Relaxed structures: R-3m TlBiS2(0001) on Fm-3m Rb2TeCl6(111)

6 cells of TlBiS2(0001) on 2 of Rb2TeCl6(111), with [1-100] along [10-1]; the film is strained by +1.0% and +1.0% in the plane and −1.0% along its normal. The learned potential PET-MAD placed the film on the substrate, for up to three pairs of terminations. DFT then relaxed up to 6 Å on each side of the interface, with the rest of the substrate held and the rest of the film rigid, and the same atoms of each slab alone.

The interface (18 Bi, 48 Cl, 16 Rb, 36 S, 8 Te and 18 Tl atoms), relaxed in r2SCAN+rVV10:
144
Lattice="7.1728 0 0 0 12.4236 0 0 0 60.48" pbc="T T F"
Cl 1.83 1.064 7.761
Cl 5.35 1.055 7.766
Cl 3.591 4.108 7.751
Cl 1.764 7.267 7.766
Cl 5.416 7.276 7.761
Cl 0.005 10.32 7.751
Rb 0.005 4.142 8.032
Rb 3.591 10.354 8.032
Te 0.007 0.001 9.17
Te 3.593 6.212 9.17
Cl 0.004 2.054 10.702
Rb 3.587 2.071 10.745
Cl 1.812 5.183 10.7
Cl 5.372 5.184 10.702
Rb 0.001 8.282 10.745
Cl 3.59 8.266 10.702
Cl 1.786 11.396 10.702
Cl 5.398 11.395 10.7
Rb 0 0 13.645
Cl 1.79 3.108 13.643
Cl 5.383 3.108 13.643
Cl 0 6.208 13.643
Rb 3.586 6.212 13.645
Cl 1.796 9.319 13.643
Cl 5.376 9.319 13.643
Cl 3.586 12.42 13.643
Te 3.586 2.071 15.109
Te 0 8.282 15.109
Cl 1.79 1.033 16.576
Cl 5.383 1.033 16.576
Rb 0 4.141 16.573
Cl 3.586 4.145 16.576
Cl 1.796 7.245 16.576
Cl 5.376 7.245 16.576
Cl 0 10.357 16.576
Rb 3.586 10.353 16.573
Cl 0 2.067 19.499
Rb 3.586 2.071 19.502
Cl 1.796 5.178 19.499
Cl 5.376 5.178 19.499
Rb 0 8.282 19.502
Cl 3.586 8.279 19.499
Cl 1.79 11.39 19.499
Cl 5.383 11.39 19.499
Te 0 4.141 20.966
Te 3.586 10.353 20.966
Rb 0 0 22.43
Cl 3.586 0.004 22.433
Cl 1.796 3.104 22.433
Cl 5.376 3.104 22.433
Cl 0 6.215 22.433
Rb 3.586 6.212 22.43
Cl 1.79 9.316 22.433
Cl 5.383 9.316 22.433
Cl 5.403 1.001 25.349
Cl 3.569 4.186 25.33
Cl 1.779 0.975 25.351
Rb 7.17 4.125 25.356
Cl 5.37 7.249 25.415
Cl 1.788 7.261 25.425
Rb 3.581 10.348 25.379
Cl 7.154 10.312 25.444
Te 3.58 6.204 26.897
Te 7.168 12.409 26.92
Rb 3.586 2.066 27.896
Rb 7.157 8.274 28.214
Cl 0.01 2.099 28.29
Cl 1.752 5.128 28.304
Cl 5.41 5.115 28.289
Cl 3.591 8.288 28.38
Cl 1.81 11.379 28.363
Cl 5.33 11.408 28.352
Tl 3.567 10.286 31.346
Tl 3.575 6.053 31.355
Tl 3.531 1.944 31.503
S 4.768 8.171 33.114
S 1.274 1.951 33.229
S 4.748 3.993 33.168
S 1.272 6.086 33.187
S 1.274 10.238 33.179
S 4.743 12.331 33.164
Bi 2.387 4.034 34.717
Bi 5.997 6.104 34.73
Bi 2.41 8.164 34.672
Bi 5.987 10.219 34.732
Bi 2.378 12.292 34.718
Bi 5.966 1.954 34.768
S 7.149 8.164 36.234
S 3.659 1.95 36.308
S 7.137 4.041 36.265
S 3.67 6.107 36.285
S 3.672 10.22 36.286
S 7.139 12.287 36.268
Tl 1.218 1.951 38.381
Tl 4.805 4.021 38.381
Tl 1.218 6.092 38.381
Tl 4.805 8.162 38.381
Tl 1.218 10.233 38.381
Tl 4.805 12.304 38.381
S 6.002 1.952 40.467
S 2.415 4.022 40.467
S 6.002 6.093 40.467
S 2.415 8.164 40.467
S 6.002 10.234 40.467
S 2.415 12.305 40.467
Bi 3.61 1.952 42.018
Bi 0.024 4.023 42.018
Bi 3.61 6.093 42.018
Bi 0.024 8.164 42.018
Bi 3.61 10.235 42.018
Bi 0.024 12.305 42.018
S 1.219 1.951 43.568
S 4.806 4.022 43.568
S 1.219 6.093 43.568
S 4.806 8.163 43.568
S 1.219 10.234 43.568
S 4.806 12.304 43.568
Tl 6 1.951 45.657
Tl 2.414 4.021 45.657
Tl 6 6.092 45.657
Tl 2.414 8.162 45.657
Tl 6 10.233 45.657
Tl 2.414 12.304 45.657
S 3.511 1.95 47.734
S 3.511 6.091 47.734
S 3.511 10.232 47.734
S 0.109 4.018 47.772
S 0.109 8.159 47.772
S 0.109 12.301 47.772
Bi 1.228 1.95 49.3
Bi 4.813 4.021 49.312
Bi 1.228 6.091 49.3
Bi 4.813 8.162 49.312
Bi 1.228 10.232 49.3
Bi 4.813 12.303 49.312
S 5.911 1.95 50.822
S 5.911 6.092 50.822
S 5.911 10.233 50.822
S 2.505 4.016 50.877
S 2.505 8.157 50.877
S 2.505 12.298 50.877
Tl 3.681 1.949 52.715
Tl 3.681 6.09 52.715
Tl 3.681 10.231 52.715

The strained slab of R-3m TlBiS2(0001) alone (18 Bi, 36 S and 18 Tl atoms), relaxed in r2SCAN+rVV10:
72
Lattice="7.1728 0 0 0 12.4236 0 0 0 34.56" pbc="T T F"
Tl 3.549 1.947 6.653
Tl 3.549 6.088 6.653
Tl 3.548 10.23 6.653
S 4.735 4.016 8.407
S 4.735 8.158 8.407
S 4.735 12.299 8.407
S 1.295 1.947 8.473
S 1.295 6.088 8.473
S 1.295 10.229 8.474
Bi 5.979 1.948 10.01
Bi 2.399 4.017 9.973
Bi 5.979 6.089 10.01
Bi 2.399 8.159 9.974
Bi 5.979 10.231 10.01
Bi 2.399 12.3 9.974
S 7.135 4.017 11.514
S 7.135 8.158 11.514
S 7.135 12.299 11.514
S 3.682 1.946 11.559
S 3.682 6.087 11.559
S 3.682 10.229 11.559
Tl 1.22 1.942 13.639
Tl 4.807 4.013 13.639
Tl 1.22 6.084 13.639
Tl 4.807 8.154 13.639
Tl 1.22 10.225 13.639
Tl 4.807 12.295 13.639
S 6.004 1.944 15.725
S 2.417 4.014 15.725
S 6.004 6.085 15.725
S 2.417 8.155 15.725
S 6.004 10.226 15.725
S 2.417 12.297 15.725
Bi 3.612 1.944 17.276
Bi 0.026 4.014 17.276
Bi 3.612 6.085 17.276
Bi 0.026 8.156 17.276
Bi 3.612 10.226 17.276
Bi 0.026 12.297 17.276
S 1.222 1.943 18.826
S 4.808 4.014 18.826
S 1.222 6.084 18.826
S 4.808 8.155 18.826
S 1.222 10.225 18.826
S 4.808 12.296 18.826
Tl 6.002 1.942 20.915
Tl 2.416 4.013 20.915
Tl 6.002 6.084 20.915
Tl 2.416 8.154 20.915
Tl 6.002 10.225 20.915
Tl 2.416 12.295 20.915
S 3.514 1.942 22.992
S 0.111 4.01 23.03
S 3.514 6.083 22.992
S 0.111 8.151 23.03
S 3.514 10.224 22.992
S 0.111 12.292 23.03
Bi 1.231 1.942 24.558
Bi 4.816 4.013 24.57
Bi 1.231 6.083 24.558
Bi 4.816 8.154 24.57
Bi 1.231 10.224 24.558
Bi 4.816 12.295 24.57
S 5.913 1.942 26.08
S 2.508 4.008 26.135
S 5.913 6.083 26.08
S 2.508 8.149 26.135
S 5.913 10.225 26.08
S 2.508 12.29 26.135
Tl 3.683 1.94 27.973
Tl 3.683 6.082 27.973
Tl 3.683 10.223 27.973
